Relaxed point defects in LiSiGaTeSe3 (P1)

Each is one defect in a periodic cell, named by the atoms that it adds and removes. Nearby atoms may have rearranged, and its site needn't be the most stable one. Unless it was free, the lattice is the bulk crystal's, which may come from another functional.

Ga in place of one Se atom (Ga8Li7Se20Si7Te7, charge -2, atomic moments summing to 0.5 μB), loosely relaxed in r2SCAN+rVV10:
49
Lattice="-3.1895 -8.6648 5.1828 -9.0647 2.8791 5.186 -5.6231 0.0297 -10.3647" pbc="T T T"
Se -7.153 -1.297 -8.806
Se -6.939 -4.378 -6.42
Se -10.292 -1.152 -6.379
Se -4.276 -1.129 -6.29
Li -8.761 -2.972 -5.309
Li -8.794 -8.603 -5.179
Si -11.627 0.167 -5.067
Si -5.66 0.265 -5.114
Te -7.001 -7.023 -3.751
Se -10.422 -4.276 -3.795
Se -10.362 1.593 -3.795
Te -7.102 -1.259 -3.71
Te -12.919 -1.3 -3.525
Se -4.408 -3.627 -2.934
Ga -8.802 -5.621 -2.558
Ga -8.881 0.208 -2.481
Ga -3.121 0.14 -2.445
Ga -14.738 0.192 -2.349
Se -13.458 -4.279 -1.41
Se -10.202 -7.192 -1.316
Ga -4.213 -1.738 -1.331
Se -7.555 -3.983 -1.228
Se -10.216 -1.382 -1.212
Li -6.113 -0.068 -0.224
Li -11.927 -5.732 -0.09
Li -5.93 -5.658 -0.049
Si -8.874 -2.681 0.101
Si -14.367 -2.629 0.084
Si -2.739 -2.764 0.233
Li -12.055 -0.071 0.234
Se -7.635 -6.975 1.35
Se -7.564 -1.363 1.44
Te -10.41 -4.042 1.513
Te -10.263 1.595 1.506
Te -4.205 -4.284 1.68
Ga -6.03 -2.765 2.716
Ga -11.914 -2.424 2.968
Se -4.745 -7.011 3.916
Se -10.67 -6.893 3.906
Se -13.278 -4.256 3.929
Se -7.425 1.285 3.94
Se -7.416 -4.357 3.953
Se -10.317 -1.275 4.329
Si -6.039 -5.688 5.222
Si -12.022 -5.619 5.266
Li -8.967 -3.039 5.485
Te -7.471 -7.321 6.496
Se -10.725 -4.381 6.672
Ga -9.207 -5.869 7.836

Ga in place of one Te atom (Ga8Li7Se21Si7Te6, charge +1), relaxed in r2SCAN+rVV10:
49
Lattice="-3.1895 -8.6648 5.1828 -9.0647 2.8791 5.186 -5.6231 0.0297 -10.3647" pbc="T T T"
Se -6.925 -4.346 -6.395
Se -4.269 -1.023 -6.441
Se -10.45 -0.911 -6.389
Se -12.808 2.277 -5.726
Li -8.822 -2.834 -5.311
Si -5.668 0.154 -5.053
Si -11.591 0.388 -4.89
Ga -7.145 -7.05 -4.108
Se -10.278 -4.351 -3.773
Te -7.03 -1.422 -3.658
Te -13.011 -1.2 -3.66
Se -10.188 1.587 -3.575
Ga -8.843 -5.921 -2.546
Ga -8.705 0.103 -2.371
Ga -2.955 0.115 -2.414
Ga -14.762 0.257 -2.412
Se -13.113 -3.891 -1.39
Se -7.496 -4.237 -1.279
Se -10.135 -1.521 -1.264
Se -10.275 -7.323 -1.198
Se -4.275 -1.54 -1.178
Li -11.9 -5.735 -0.025
Si -8.812 -2.859 0.04
Si -14.53 -2.771 0.003
Li -11.901 -0.023 -0.048
Li -5.949 -0.029 0.048
Li -5.989 -5.732 0.168
Si -2.924 -2.75 0.223
Se -7.592 -1.446 1.388
Se -7.653 -7.15 1.532
Se -13.477 -1.393 1.5
Se -1.638 -1.322 1.466
Te -10.199 -4.28 1.57
Te -10.192 1.526 1.556
Te -4.279 -4.2 1.748
Ga -11.917 -2.732 2.77
Ga -6.123 -2.7 2.827
Se -4.706 -7.032 4.046
Se -7.418 -4.377 4.018
Se -13.328 -4.286 4.027
Se -10.587 -6.921 4.063
Se -10.604 -1.15 4.091
Li -9.65 1.942 4.35
Li -9.115 -2.875 5.242
Si -6.037 -5.659 5.317
Si -11.963 -5.602 5.326
Se -10.751 -4.208 6.697
Te -7.453 -7.14 6.785
Ga -9.054 -5.435 7.917

Ga in place of one Te atom (Ga8Li7Se21Si7Te6, charge +3), relaxed in r2SCAN+rVV10:
49
Lattice="-3.1895 -8.6648 5.1828 -9.0647 2.8791 5.186 -5.6231 0.0297 -10.3647" pbc="T T T"
Se -6.979 -4.425 -6.507
Se -10.273 -1.094 -6.414
Se -4.278 -1.136 -6.394
Li -8.735 -2.849 -5.29
Si -11.601 0.185 -5.099
Si -5.615 0.227 -5.064
Se -10.434 -4.119 -3.795
Se -10.284 1.531 -3.757
Te -12.994 -1.306 -3.665
Te -7.061 -1.309 -3.717
Ga -14.752 0.225 -2.568
Ga -8.76 0.16 -2.373
Ga -2.929 0.194 -2.391
Ga -9.261 -5.247 -2.094
Se -10.145 -7.312 -1.409
Se -13.377 -4.176 -1.168
Se -7.468 -3.992 -1.202
Se -4.287 -1.469 -1.221
Se -10.159 -1.44 -1.222
Si -14.355 -2.461 -0.219
Li -0.33 -0.212 -0.242
Li -11.814 -5.894 -0.019
Li -5.96 0.039 0.015
Li -6.023 -5.694 0.124
Si -2.936 -2.731 0.122
Li -11.854 0.019 0.063
Si -8.795 -2.641 0.159
Se -7.643 -7.072 1.505
Te -10.211 -4.213 1.513
Se -13.602 -1.352 1.538
Se -7.567 -1.295 1.509
Se -1.71 -1.345 1.5
Te -4.273 -4.221 1.616
Te -10.212 1.571 1.608
Ga -15.294 -5.152 2.044
Ga -11.925 -2.717 2.758
Ga -6.064 -2.719 2.77
Se -7.446 -4.34 3.948
Se -10.631 -6.862 3.982
Se -4.716 -6.873 4.007
Se -13.389 -4.269 3.979
Se -10.607 -1.12 3.994
Se -7.35 1.515 4.065
Li -9.146 -2.874 5.183
Si -12.027 -5.632 5.303
Si -6.102 -5.59 5.293
Se -10.799 -4.216 6.627
Te -7.425 -7.115 6.767
Ga -9.275 -5.645 7.82

Ga in place of one Te atom (Ga8Li7Se21Si7Te6, charge -1), relaxed in r2SCAN+rVV10:
49
Lattice="-3.1895 -8.6648 5.1828 -9.0647 2.8791 5.186 -5.6231 0.0297 -10.3647" pbc="T T T"
Se -4.337 -0.985 -6.445
Se -6.986 -4.322 -6.332
Se -10.198 -1.168 -6.317
Li -8.756 -2.937 -5.09
Si -11.569 0.183 -5.08
Si -5.715 0.234 -5.056
Ga -7.475 -7.299 -4.108
Se -10.375 1.585 -3.714
Se -10.366 -4.272 -3.642
Te -12.989 -1.28 -3.619
Te -7.035 -1.317 -3.589
Ga -8.662 -5.78 -2.52
Ga -14.766 0.194 -2.388
Ga -8.835 0.187 -2.441
Ga -2.892 0.192 -2.394
Se -13.351 -3.998 -1.251
Se -7.465 -4.004 -1.178
Se -4.225 -1.476 -1.202
Se -10.154 -1.43 -1.193
Se -10.261 -7.149 -1.12
Li -11.943 0.074 -0.074
Li -11.936 -5.673 0.036
Li -5.984 0.017 -0.016
Li -6.031 -5.694 0.052
Si -8.767 -2.7 0.13
Si -14.775 -2.851 0.223
Si -2.881 -2.722 0.17
Se -13.446 -1.349 1.432
Se -7.612 -7.106 1.504
Se -1.643 -1.351 1.508
Se -7.551 -1.323 1.513
Te -10.217 1.586 1.529
Te -10.181 -4.177 1.588
Te -4.269 -4.239 1.595
Ga -6.005 -2.706 2.786
Ga -11.933 -2.648 2.753
Se -7.255 1.316 3.829
Se -13.347 -4.26 3.947
Se -4.633 -6.952 4.031
Se -10.667 -6.882 3.989
Se -7.34 -4.359 3.978
Se -10.559 -1.117 4.055
Li -9.177 2.515 4.977
Li -9.08 -2.894 5.217
Si -12.006 -5.557 5.289
Si -5.965 -5.595 5.34
Te -7.425 -7.125 6.678
Se -10.718 -4.244 6.662
Ga -9.112 -5.603 7.933

Ga in place of one Te atom (Ga8Li7Se21Si7Te6, charge -3), loosely relaxed in r2SCAN+rVV10:
49
Lattice="-3.1895 -8.6648 5.1828 -9.0647 2.8791 5.186 -5.6231 0.0297 -10.3647" pbc="T T T"
Se -7.024 -4.299 -6.478
Se -10.207 -1.244 -6.362
Se -4.352 -1.048 -6.441
Li -14.506 2.837 -5.157
Li -8.732 -2.962 -5.127
Si -11.551 0.103 -5.08
Si -5.705 0.181 -5.043
Se -10.341 -4.278 -3.666
Te -13.034 -1.354 -3.691
Se -10.338 1.441 -3.688
Te -7.035 -1.385 -3.593
Ga -8.596 -5.793 -2.56
Ga -14.759 0.185 -2.457
Ga -8.757 0.143 -2.36
Ga -2.846 0.131 -2.406
Ga -14.574 -5.537 -2.296
Se -10.185 -1.431 -1.161
Se -4.275 -1.412 -1.155
Se -10.228 -7.179 -1.109
Se -13.227 -3.951 -1.098
Se -7.557 -3.98 -1.067
Li -6.074 -5.78 -0.102
Li -11.758 0.242 -0.081
Si -2.92 -2.73 0.116
Li -6.016 0.097 0.111
Li -11.899 -5.727 0.162
Si -14.774 -2.677 0.175
Si -8.869 -2.694 0.226
Se -13.406 -1.112 1.205
Ga -15.999 -4.364 1.435
Se -1.587 -1.369 1.384
Se -7.588 -7.159 1.496
Te -4.316 -4.28 1.514
Se -7.587 -1.336 1.591
Te -10.114 1.617 1.586
Te -10.295 -4.136 1.723
Ga -12.362 -2.704 2.636
Ga -6.043 -2.79 2.769
Se -14.111 -4.239 3.227
Se -7.19 1.365 3.911
Se -4.614 -6.964 4.026
Se -7.357 -4.422 3.997
Se -10.819 -1.286 3.986
Se -10.672 -6.928 4.059
Li -9.188 -2.943 5.14
Si -5.937 -5.629 5.344
Si -12.032 -5.291 5.258
Te -7.332 -7.144 6.759
Se -10.495 -4.309 6.781

Ga in place of one Te atom (Ga8Li7Se21Si7Te6, charge +2, atomic moments summing to 0.6 μB), loosely relaxed in r2SCAN+rVV10:
49
Lattice="-3.1895 -8.6648 5.1828 -9.0647 2.8791 5.186 -5.6231 0.0297 -10.3647" pbc="T T T"
Se -7.041 -4.449 -6.363
Se -10.321 -1.074 -6.415
Se -4.295 -1.111 -6.444
Li -8.748 -2.845 -5.326
Si -11.649 0.208 -5.086
Si -5.598 0.226 -5.086
Se -10.432 -4.131 -3.823
Se -10.241 1.543 -3.807
Te -7.042 -1.314 -3.738
Te -12.99 -1.299 -3.621
Ga -14.812 0.1 -2.416
Ga -8.727 0.165 -2.403
Ga -2.896 0.174 -2.413
Ga -9.273 -5.238 -2.103
Se -10.158 -7.292 -1.399
Se -13.336 -4.014 -1.276
Se -10.133 -1.432 -1.254
Se -7.465 -3.993 -1.229
Se -4.256 -1.464 -1.224
Li -11.893 -5.781 -0.14
Li -0.286 -0.143 -0.067
Li -11.925 -0.023 -0.017
Li -5.948 0.033 0.004
Li -6.014 -5.703 0.071
Si -2.918 -2.735 0.127
Si -8.795 -2.647 0.142
Si -14.688 -2.826 0.15
Se -7.614 -7.08 1.486
Te -10.221 -4.2 1.497
Se -13.549 -1.358 1.506
Se -7.564 -1.296 1.487
Te -10.225 1.538 1.543
Te -4.293 -4.229 1.585
Se -1.698 -1.413 1.555
Ga -15.148 -5.067 1.936
Ga -11.933 -2.648 2.728
Ga -6.066 -2.724 2.752
Se -7.445 -4.34 3.941
Se -10.606 -6.865 3.968
Se -4.696 -6.894 4.007
Se -13.356 -4.268 3.954
Se -10.575 -1.122 4.018
Se -7.342 1.608 4.097
Li -9.138 -2.873 5.228
Si -12.006 -5.643 5.298
Si -6.103 -5.608 5.277
Se -10.796 -4.233 6.641
Te -7.435 -7.117 6.747
Ga -9.182 -5.565 7.887

Ga in place of one Te atom (Ga8Li7Se21Si7Te6, charge -2, atomic moments summing to 0.5 μB), loosely relaxed in r2SCAN+rVV10:
49
Lattice="-3.1895 -8.6648 5.1828 -9.0647 2.8791 5.186 -5.6231 0.0297 -10.3647" pbc="T T T"
Se -7.014 -4.332 -6.509
Se -4.334 -1.03 -6.509
Se -10.246 -1.204 -6.377
Li -8.738 -2.952 -5.18
Si -11.558 0.131 -5.051
Si -5.678 0.153 -5.061
Se -10.339 -4.295 -3.696
Te -13.034 -1.353 -3.699
Se -10.311 1.437 -3.661
Ga -6.857 -6.847 -3.558
Te -7.029 -1.41 -3.631
Ga -8.771 -5.781 -2.463
Ga -14.755 0.176 -2.478
Ga -8.721 0.122 -2.362
Ga -2.827 0.087 -2.431
Se -10.176 -1.454 -1.2
Se -4.271 -1.442 -1.182
Se -10.267 -7.222 -1.116
Se -13.203 -3.977 -1.146
Se -7.584 -4.037 -1.088
Li -11.742 0.244 -0.131
Li -6.077 -5.753 -0.028
Si -14.685 -2.661 0.063
Si -2.922 -2.741 0.108
Li -5.982 0.036 0.09
Li -17.748 -5.698 0.155
Li -11.914 -5.737 0.172
Si -8.891 -2.713 0.209
Se -13.39 -1.124 1.179
Se -1.607 -1.383 1.406
Se -7.588 -7.19 1.492
Te -4.304 -4.273 1.539
Se -7.58 -1.365 1.55
Te -10.092 1.572 1.574
Te -10.302 -4.151 1.722
Ga -12.333 -2.693 2.644
Ga -6.054 -2.793 2.773
Se -14.094 -4.196 3.31
Se -4.626 -6.975 4.015
Se -7.374 -4.429 3.992
Se -10.802 -1.295 3.99
Se -7.225 1.477 4.047
Se -10.62 -6.97 4.058
Li -9.192 -2.955 5.149
Si -12.011 -5.359 5.234
Si -5.968 -5.657 5.323
Te -7.343 -7.17 6.763
Se -10.522 -4.33 6.761
Ga -8.979 -5.586 8.037

Ga in place of one Si atom (Ga8Li7Se21Si6Te7, charge -3), loosely relaxed in r2SCAN+rVV10:
49
Lattice="-3.1895 -8.6648 5.1828 -9.0647 2.8791 5.186 -5.6231 0.0297 -10.3647" pbc="T T T"
Se -7.042 -4.253 -6.452
Se -10.252 -1.168 -6.361
Se -4.321 -1.05 -6.209
Li -8.737 -2.881 -5.182
Si -5.759 0.416 -5.094
Si -11.553 0.168 -5.021
Se -10.425 -4.238 -3.788
Te -7.043 -1.238 -3.668
Se -10.307 1.542 -3.68
Te -7.175 -7.134 -3.622
Te -12.982 -1.239 -3.529
Ga -3.054 0.035 -2.972
Ga -8.924 -5.621 -2.492
Ga -8.791 0.166 -2.38
Ga -14.762 0.287 -2.322
Se -10.374 -7.244 -1.389
Se -7.536 -3.969 -1.304
Se -13.314 -4.103 -1.21
Se -10.202 -1.42 -1.178
Se -4.187 -1.549 -1.15
Li -6.051 -5.761 -0.109
Li -5.938 -0.084 -0.101
Li -11.906 -5.764 0.017
Si -8.827 -2.718 0.113
Si -2.898 -2.758 0.189
Ga -14.72 -2.705 0.161
Li -11.847 0.131 0.25
Se -7.968 -6.664 1.298
Se -7.509 -1.406 1.467
Se -1.6 -1.346 1.478
Te -4.26 -4.362 1.598
Te -10.245 -4.184 1.58
Se -13.483 -1.262 1.615
Te -9.779 1.31 1.658
Ga -5.999 -2.823 2.738
Ga -11.978 -2.667 2.806
Se -4.818 -7.017 3.889
Se -10.53 -6.913 3.913
Se -13.255 -4.406 4.04
Se -7.415 -4.317 4.019
Se -7.274 1.398 4.021
Se -10.55 -1.204 4.131
Li -3.281 -8.621 5.106
Si -6.01 -5.683 5.214
Li -9.062 -2.863 5.349
Si -11.884 -5.737 5.358
Te -7.479 -7.164 6.621
Se -10.653 -4.31 6.685
Ga -9.092 -5.65 7.968

Si in place of one Se atom (Ga7Li7Se20Si8Te7, charge -2), loosely relaxed in r2SCAN+rVV10:
49
Lattice="-3.1895 -8.6648 5.1828 -9.0647 2.8791 5.186 -5.6231 0.0297 -10.3647" pbc="T T T"
Se -7.089 -4.339 -6.489
Se -10.285 -1.16 -6.372
Li -8.764 -2.873 -5.226
Si -5.591 0.165 -5.098
Si -11.574 0.189 -5.043
Se -10.365 -4.26 -3.767
Te -7.108 -7.082 -3.723
Te -7.032 -1.33 -3.708
Se -10.288 1.539 -3.727
Te -12.983 -1.303 -3.607
Ga -8.814 -5.602 -2.454
Ga -14.803 0.201 -2.473
Ga -8.717 0.189 -2.427
Ga -2.93 -0.095 -2.336
Se -10.104 -1.449 -1.266
Se -10.152 -7.196 -1.199
Se -13.445 -4.014 -1.215
Se -7.421 -4.037 -1.232
Se -13.346 1.723 -1.236
Se -4.438 -1.391 -1.002
Li -5.895 -5.809 -0.072
Li -11.934 -5.708 -0.007
Li -0.075 -0.055 0.015
Li -11.829 0.013 0.033
Si -14.768 -2.658 0.068
Si -8.79 -2.749 0.092
Si -2.886 -2.693 0.101
Li -6.056 0.176 0.135
Se -7.435 -7.252 1.431
Se -13.528 -1.293 1.354
Te -10.243 -4.174 1.49
Se -7.549 -1.401 1.473
Te -4.271 -4.254 1.553
Se -1.696 -1.293 1.567
Te -10.204 1.044 2.062
Ga -6.03 -2.796 2.75
Ga -11.873 -2.463 2.817
Se -13.258 -4.204 3.79
Si -10.463 -0.907 3.93
Se -4.739 -7.026 3.964
Se -10.642 -6.879 3.987
Se -7.409 -4.388 3.98
Se -7.301 1.426 3.988
Li -9.095 -2.808 5.131
Si -12.229 -5.657 5.309
Si -6.03 -5.666 5.278
Se -10.717 -4.26 6.541
Te -7.403 -7.095 6.814
Ga -9.239 -5.56 7.884

Si in place of one Se atom (Ga7Li7Se20Si8Te7, charge -1, atomic moments summing to 0.4 μB), loosely relaxed in r2SCAN+rVV10:
49
Lattice="-3.1895 -8.6648 5.1828 -9.0647 2.8791 5.186 -5.6231 0.0297 -10.3647" pbc="T T T"
Li -5.679 -0.008 -10.305
Se -7.077 -4.355 -6.442
Se -4.322 -1.153 -6.374
Se -10.291 -1.142 -6.377
Li -8.775 -2.871 -5.22
Si -11.629 0.168 -5.063
Si -5.646 0.182 -5.072
Te -7.11 -7.099 -3.657
Se -10.379 -4.231 -3.737
Te -7.059 -1.331 -3.66
Se -10.368 1.526 -3.716
Te -13.036 -1.314 -3.614
Ga -8.847 -5.601 -2.434
Ga -8.834 0.133 -2.439
Ga -2.91 0.12 -2.413
Ga -14.823 0.204 -2.444
Se -10.199 -7.207 -1.205
Se -13.436 -4.025 -1.186
Se -7.458 -4.032 -1.217
Se -10.184 -1.48 -1.224
Se -4.292 -1.392 -1.159
Li -5.935 -5.785 -0.051
Li -11.952 -5.745 0.03
Li -11.927 -0.022 0.039
Si -8.827 -2.763 0.115
Si -14.767 -2.687 0.121
Si -2.799 -2.676 0.058
Li -5.979 0.044 0.07
Se -7.553 -7.133 1.434
Se -7.558 -1.399 1.448
Te -10.252 -4.216 1.532
Te -4.244 -4.206 1.484
Se -13.527 -1.365 1.471
Se -1.694 -1.282 1.578
Te -10.181 1.466 1.624
Ga -6.008 -2.77 2.714
Ga -11.842 -2.539 2.908
Se -13.275 -4.355 3.919
Se -7.358 -4.405 3.931
Si -10.358 -0.948 3.921
Se -10.654 -6.97 4.002
Se -4.673 -6.969 3.977
Se -7.344 1.424 3.962
Li -9.036 -2.915 5.108
Si -11.999 -5.633 5.299
Si -5.998 -5.638 5.284
Se -10.707 -4.253 6.608
Te -7.41 -7.109 6.751
Ga -9.187 -5.605 7.929

Si in place of one Te atom (Ga7Li7Se21Si8Te6, charge -2), loosely relaxed in r2SCAN+rVV10:
49
Lattice="-3.1895 -8.6648 5.1828 -9.0647 2.8791 5.186 -5.6231 0.0297 -10.3647" pbc="T T T"
Se -7.066 -4.334 -6.357
Se -10.261 -1.148 -6.357
Se -4.339 -1.132 -6.372
Li -8.783 -2.905 -5.132
Si -11.622 0.184 -5.07
Si -5.684 0.205 -5.087
Li -8.631 -8.496 -5.01
Se -10.344 -4.284 -3.66
Se -10.349 1.548 -3.742
Te -13.015 -1.317 -3.622
Te -7.037 -1.324 -3.618
Ga -8.579 -5.82 -2.663
Ga -8.826 0.166 -2.455
Ga -14.812 0.151 -2.376
Ga -2.86 0.193 -2.426
Se -10.171 -7.182 -1.224
Se -13.437 -3.973 -1.17
Se -7.514 -3.98 -1.208
Se -10.187 -1.409 -1.198
Se -4.217 -1.44 -1.219
Li -6.063 -5.763 -0.154
Li -11.927 -5.717 -0.046
Li -11.914 0.048 0.011
Li -5.981 0.014 0.009
Si -8.81 -2.697 0.111
Si -2.862 -2.708 0.119
Si -14.912 -2.848 0.298
Se -1.579 -1.351 1.427
Se -13.504 -1.315 1.402
Se -7.582 -7.115 1.45
Te -4.305 -4.227 1.5
Se -7.58 -1.331 1.509
Te -10.178 1.567 1.544
Si -15.977 -4.328 1.641
Te -10.236 -4.181 1.558
Ga -12.086 -2.714 2.707
Ga -6.031 -2.728 2.749
Se -13.43 -4.415 3.851
Se -7.343 1.412 3.946
Se -10.654 -6.923 3.988
Se -4.653 -6.943 4.025
Se -7.359 -4.366 3.967
Se -10.647 -1.199 3.994
Li -9.106 -2.887 5.189
Si -11.983 -5.556 5.287
Si -5.975 -5.594 5.329
Te -7.438 -7.106 6.707
Se -10.693 -4.239 6.66
Ga -9.144 -5.59 7.987

Si in place of one Te atom (Ga7Li7Se21Si8Te6, charge -1, atomic moments summing to 0.4 μB), relaxed in r2SCAN+rVV10:
49
Lattice="-3.1895 -8.6648 5.1828 -9.0647 2.8791 5.186 -5.6231 0.0297 -10.3647" pbc="T T T"
Se -4.306 -1.096 -6.391
Se -7.052 -4.325 -6.349
Se -10.257 -1.138 -6.35
Li -8.79 -2.886 -5.128
Si -11.619 0.196 -5.077
Si -5.661 0.213 -5.084
Li -14.641 2.823 -5.092
Si -7.164 -7.137 -3.82
Se -10.359 -4.268 -3.657
Se -10.359 1.57 -3.745
Te -13.008 -1.299 -3.619
Te -7.039 -1.303 -3.632
Ga -8.625 -5.716 -2.583
Ga -8.831 0.181 -2.466
Ga -14.78 0.167 -2.368
Ga -2.869 0.175 -2.393
Se -10.153 -7.164 -1.219
Se -13.437 -3.993 -1.217
Se -7.436 -4 -1.202
Se -4.225 -1.469 -1.202
Se -10.16 -1.441 -1.227
Li -11.932 -5.726 -0.067
Li -6.008 -5.727 0.012
Li -11.932 0.006 -0.024
Li -5.975 0.02 0
Si -8.783 -2.716 0.093
Si -2.865 -2.723 0.145
Si -14.841 -2.807 0.224
Se -7.579 -7.124 1.485
Te -10.211 -4.196 1.532
Se -13.497 -1.359 1.452
Se -1.624 -1.368 1.504
Se -7.568 -1.347 1.485
Te -10.211 1.555 1.527
Te -4.274 -4.227 1.57
Ga -11.976 -2.697 2.735
Ga -6.03 -2.72 2.768
Se -13.361 -4.324 3.924
Se -7.353 1.384 3.913
Se -4.643 -6.965 4.05
Se -10.663 -6.903 3.981
Se -7.354 -4.371 3.977
Se -10.586 -1.152 4.015
Li -9.095 -2.896 5.201
Si -12.009 -5.588 5.285
Si -5.979 -5.609 5.337
Se -10.743 -4.237 6.638
Te -7.444 -7.105 6.723
Ga -9.188 -5.6 7.949

Si in place of one Li atom (Ga7Li6Se21Si8Te7, charge +3), relaxed in r2SCAN+rVV10:
49
Lattice="-3.1895 -8.6648 5.1828 -9.0647 2.8791 5.186 -5.6231 0.0297 -10.3647" pbc="T T T"
Se -7.103 -4.322 -6.428
Se -10.401 -0.923 -6.376
Se -4.264 -1.137 -6.306
Li -8.825 -2.748 -5.208
Si -8.753 -8.54 -5.093
Si -5.65 0.157 -4.998
Si -11.702 0.242 -4.917
Se -10.338 -4.211 -3.676
Te -13.075 -1.391 -3.673
Te -7.167 -7.152 -3.603
Te -7.087 -1.337 -3.602
Se -10.458 1.597 -3.605
Ga -2.859 0.004 -2.593
Ga -8.876 0.148 -2.416
Ga -8.935 -5.578 -2.258
Ga -14.645 0.131 -2.313
Se -4.226 -1.48 -1.281
Se -10.232 -7.279 -1.16
Se -13.426 -4.051 -1.212
Se -10.203 -1.518 -1.237
Se -7.439 -4.061 -1.144
Li -5.977 0.04 -0.088
Si -14.774 -2.719 0.03
Si -2.802 -2.705 -0.042
Li -11.965 -5.798 0.089
Si -8.823 -2.72 0.125
Li -11.94 -0.112 0.066
Li -5.912 -5.666 0.184
Se -7.546 -1.333 1.434
Se -1.405 -1.262 1.352
Se -7.566 -7.133 1.521
Se -13.67 -1.438 1.539
Te -10.109 1.472 1.461
Te -10.174 -4.241 1.592
Te -4.069 -4.048 1.639
Ga -11.994 -2.761 2.722
Ga -5.999 -2.646 2.724
Se -7.16 -4.513 3.844
Se -10.666 -6.895 3.91
Se -10.55 -1.139 3.866
Se -4.516 -7.11 4.007
Se -13.392 -4.272 3.99
Se -7.542 1.574 4.001
Li -9.083 -3 4.954
Si -12.003 -5.598 5.22
Si -5.939 -5.633 5.404
Se -10.745 -4.186 6.534
Te -7.425 -7.153 6.75
Ga -9.202 -5.506 7.795

Si in place of one Li atom (Ga7Li6Se21Si8Te7, charge +2, atomic moments summing to 0.6 μB), relaxed in r2SCAN+rVV10:
49
Lattice="-3.1895 -8.6648 5.1828 -9.0647 2.8791 5.186 -5.6231 0.0297 -10.3647" pbc="T T T"
Se -7.049 -4.288 -6.471
Se -10.21 -1.094 -6.364
Se -4.245 -1.106 -6.292
Li -8.762 -2.86 -5.127
Si -11.523 0.147 -4.972
Si -5.665 0.176 -5.015
Te -7.244 -7.19 -3.74
Se -10.417 -4.195 -3.665
Te -12.984 -1.371 -3.64
Te -7.058 -1.323 -3.572
Se -10.374 1.558 -3.626
Ga -2.9 0.162 -2.514
Ga -8.984 -5.63 -2.358
Ga -14.6 0.187 -2.378
Ga -8.829 0.168 -2.364
Se -4.222 -1.449 -1.279
Se -10.266 -7.314 -1.201
Se -13.426 -4.08 -1.203
Se -7.497 -4.093 -1.211
Se -10.195 -1.458 -1.176
Li -5.97 0.023 -0.065
Si -14.787 -2.74 0.017
Si -2.802 -2.682 -0.027
Li -11.948 -5.805 0.06
Li -5.942 -5.673 0.109
Si -8.824 -2.742 0.115
Li -11.944 -0.062 0.159
Se -1.375 -1.254 1.281
Se -7.53 -1.366 1.418
Se -7.616 -7.076 1.488
Se -13.68 -1.469 1.545
Te -10.211 -4.249 1.56
Te -4.111 -4.084 1.579
Te -10.145 1.556 1.59
Ga -12.01 -2.786 2.738
Ga -5.987 -2.669 2.74
Se -7.344 -4.339 3.9
Se -10.573 -1.165 3.884
Se -10.642 -6.88 3.998
Se -4.713 -6.878 3.991
Se -13.383 -4.325 4.009
Se -7.311 1.351 3.977
Li -9.123 -2.891 5.135
Si -11.991 -5.589 5.305
Si -6.076 -5.54 5.357
Te -7.429 -7.147 6.716
Se -10.737 -4.216 6.656
Ga -9.187 -5.61 7.862
Si -12.216 -5.74 10.144

Si in place of one Ga atom (Ga13Li14Se42Si15Te14, charge +1), relaxed in r2SCAN+rVV10:
98
Lattice="6.307 5.7902 -10.3672 -9.0287 8.6488 5.1867 11.5702 -0.0342 10.3631" pbc="T T T"
Se 4.893 7.186 -6.412
Se 1.709 10.399 -6.359
Li 3.177 8.655 -5.163
Si 6.266 5.942 -5.074
Si 0.354 11.714 -5.063
Se 1.577 7.289 -3.69
Se 7.526 7.313 -3.736
Te 4.884 4.423 -3.631
Te -1.038 10.2 -3.63
Te 4.921 10.196 -3.628
Ga 3.129 5.921 -2.424
Ga 9.068 5.965 -2.443
Ga -2.811 11.694 -2.435
Ga 3.149 11.684 -2.437
Se 1.788 4.304 -1.164
Se 7.707 4.318 -1.249
Se -1.46 7.489 -1.203
Se 4.501 7.485 -1.163
Se 10.46 7.497 -1.181
Se 1.8 10.059 -1.23
Se 7.743 10.053 -1.225
Se -1.427 13.26 -1.185
Li 0.022 5.772 0.016
Li 6.008 5.784 0.016
Li 11.941 5.764 0.015
Li -5.872 11.533 0.004
Li 0.062 11.521 -0.016
Li 6.025 11.524 0.011
Si 3.114 2.985 0.131
Si 9.076 3.103 0.109
Si -2.799 8.814 0.106
Si 3.156 8.82 0.128
Si 9.113 8.817 0.125
Se 4.447 4.326 1.534
Se -1.577 4.406 1.473
Se 10.319 4.419 1.49
Se -1.547 10.179 1.459
Se 4.398 10.191 1.477
Se 10.361 10.172 1.478
Te 1.783 13.118 1.488
Te 1.714 1.51 1.586
Te -4.18 7.303 1.554
Te 1.749 7.313 1.561
Te 7.708 7.316 1.564
Te 13.66 7.299 1.556
Ga -5.956 8.783 2.745
Ga 5.942 8.821 2.748
Ga -0.061 3.028 2.763
Si 5.924 3.022 2.75
Ga 11.873 3.024 2.754
Ga -0.025 8.81 2.756
Ga 11.897 8.794 2.76
Se 4.633 1.474 3.895
Se 7.228 4.513 3.933
Se 4.567 7.169 3.924
Se 4.62 12.948 3.946
Se 1.325 4.612 3.981
Se 13.251 4.593 3.993
Se -1.372 7.19 3.979
Se 10.542 7.16 3.962
Se -4.565 10.361 3.998
Se 1.353 10.381 4.024
Se 7.326 10.374 3.993
Li 8.82 2.833 5.179
Li 2.8 2.896 5.164
Li -3.126 8.607 5.189
Li 2.86 8.642 5.187
Li 8.82 8.643 5.168
Li 8.84 14.392 5.19
Si 5.989 0.149 5.284
Si -0.002 5.928 5.306
Si 5.892 5.915 5.281
Si 11.903 5.905 5.302
Si 5.982 11.695 5.293
Se 7.192 1.518 6.646
Se 7.219 7.228 6.583
Te 4.534 4.397 6.731
Te 10.507 4.385 6.73
Se -4.7 7.273 6.67
Se 1.257 7.284 6.652
Te -1.409 10.23 6.748
Te 4.589 10.175 6.719
Se 7.23 13.047 6.652
Ga 8.723 0.126 7.944
Ga 8.735 5.872 7.933
Ga 2.776 5.907 7.951
Se 7.368 4.259 9.134
Se 1.485 10.033 9.122
Se 7.404 10.023 9.124
Se 10.093 1.701 9.183
Se -1.744 7.471 9.15
Se 4.18 7.463 9.175
Li 5.661 5.733 10.379
Si 8.739 3.018 10.482
Si 2.841 8.789 10.481
Se 4.093 10.145 11.837
Te 1.446 7.278 11.912
Se 4.255 7.14 14.323
